Relaxed structures from a DFT study of C on O's site next to Si on Hf's site in HfO2 (P21/c); on the O site with 4 Hf at a mean 2.20 Å

They can include metastable forms, forms that only their symmetry keeps from distorting, and reference structures, such as a clean host or a free molecule. Many lattices were held, and may come from another functional. Learned potentials proposed many of the starting structures, and made any amorphous part.

A supercell with the defect (1 C, 47 Hf, 95 O and 1 Si atoms, charge +1, net moment 1 μB), relaxed in HSE06:
144
Lattice="-4.2489 10.3633 -5.2169 4.2489 10.3633 5.2169 11.0918 -5.1816 -5.2374" pbc="T T T"
C 7.004 5.053 -9.988
O 6.028 6.642 -7.833
O 6.548 3.732 -7.679
O 6.668 9.087 -7.715
O 8.461 6.023 -7.221
O 8.482 0.862 -7.046
O 3.333 6.038 -7.022
O 8.492 11.242 -7.042
Hf 5.119 4.984 -6.787
Hf 5.084 10.157 -6.743
Hf 7.288 2.371 -6.325
Hf 2.206 7.553 -6.313
Hf 7.247 7.564 -6.333
O 9.029 3.47 -6.059
O 9.025 8.624 -6.075
O 9.043 -1.762 -6.042
O 3.903 3.472 -6.013
O -1.198 8.649 -6.019
O 3.911 8.646 -6.02
O 10.805 -4.071 -5.354
O 10.859 6.429 -5.364
O 10.896 11.736 -5.371
O 10.862 1.212 -5.346
O 5.74 1.251 -5.35
O 0.612 6.447 -5.332
O 5.736 6.428 -5.294
O 0.629 11.627 -5.334
O 5.762 11.617 -5.34
O 6.231 3.923 -5.101
O 1.108 9.113 -5.104
O 6.221 9.09 -5.118
O 8.09 6.83 -4.525
O 8.055 1.711 -4.426
O 2.921 6.906 -4.41
O -2.167 12.057 -4.384
O 2.939 12.081 -4.425
O 8.057 12.103 -4.405
Hf 4.656 2.814 -4.158
Hf -0.424 7.961 -4.155
Hf 9.747 7.991 -4.179
Hf 9.736 -2.38 -4.078
Hf 9.756 2.791 -4.146
Hf 4.647 7.978 -4.134
Hf -0.409 13.191 -4.12
Hf 4.662 13.166 -4.146
Hf 9.738 13.223 -4.101
Hf 6.869 0.22 -3.708
Hf 11.982 0.195 -3.706
Hf 1.767 5.39 -3.695
Hf 6.876 5.391 -3.708
Hf 11.96 5.406 -3.724
Hf 1.773 10.583 -3.699
Hf 6.874 10.579 -3.697
Hf 11.983 10.598 -3.711
Hf 6.856 15.773 -3.7
Si -2.736 10.724 -3.582
O -1.572 9.576 -3.452
O 8.589 -0.872 -3.409
O 3.471 4.296 -3.401
O 8.598 4.292 -3.421
O 3.475 9.494 -3.412
O 8.569 9.459 -3.429
O 3.488 14.663 -3.414
O 8.537 14.676 -3.414
O 10.404 6.517 -2.759
O 10.408 11.644 -2.765
O 5.312 1.329 -2.736
O 10.43 1.348 -2.73
O 0.202 6.508 -2.727
O 5.305 6.509 -2.718
O 0.194 11.699 -2.721
O 5.306 11.689 -2.731
O 5.287 16.88 -2.73
O 5.789 -1.336 -2.509
O 0.676 3.834 -2.489
O 5.787 3.843 -2.501
O 10.917 3.85 -2.508
O 0.652 9.017 -2.484
O 5.782 9.025 -2.5
O 10.905 9.022 -2.526
O 0.688 14.206 -2.508
O 5.785 14.198 -2.504
O 12.697 6.046 -1.851
O 2.512 0.88 -1.807
O 7.62 0.874 -1.821
O 2.501 6.027 -1.806
O 7.629 6.071 -1.84
O 2.492 11.225 -1.801
O 7.622 11.228 -1.826
O 2.526 16.391 -1.824
Hf 9.342 10.141 -1.551
Hf 4.233 -0.211 -1.537
Hf -0.91 4.94 -1.524
Hf 4.228 4.961 -1.54
Hf 9.337 4.965 -1.545
Hf -0.829 10.117 -1.476
Hf 4.221 10.144 -1.526
Hf -0.897 15.342 -1.533
Hf 4.258 15.307 -1.535
Hf 1.351 2.388 -1.098
Hf 6.452 2.371 -1.101
Hf 11.568 2.38 -1.092
Hf 1.339 7.524 -1.08
Hf 6.448 7.557 -1.094
Hf 11.544 7.564 -1.104
Hf 1.343 12.746 -1.088
Hf 6.462 12.733 -1.088
Hf 1.412 17.854 -1.148
O 3.041 3.442 -0.787
O 13.342 3.431 -0.812
O 8.158 3.468 -0.807
O 3.054 8.616 -0.82
O 8.155 8.65 -0.805
O 3.05 13.824 -0.81
O 4.883 6.43 -0.126
O 9.978 6.441 -0.136
O 4.873 11.619 -0.113
O 0.245 3.842 0.137
O 5.357 3.923 0.102
O 10.474 3.925 0.096
O 0.241 9.091 0.114
O 5.348 9.104 0.13
O 10.473 9.108 0.092
O 0.219 14.332 0.099
O 5.353 14.291 0.108
O 2.075 6.885 0.796
O 7.186 6.897 0.792
O 12.279 6.903 0.783
O 2.056 12.1 0.804
O 7.188 12.068 0.793
O 2.054 17.333 0.807
Hf 3.79 7.962 1.066
Hf 8.902 7.991 1.068
Hf 3.786 13.169 1.075
Hf 6.027 5.383 1.492
Hf 6.015 10.583 1.527
O 2.628 4.308 1.805
O 2.597 9.483 1.755
O 7.715 9.479 1.814
O 2.623 14.694 1.79
O 4.471 6.485 2.466
O 4.445 11.701 2.503
O 4.901 8.999 2.78
Hf 3.287 10.128 3.601
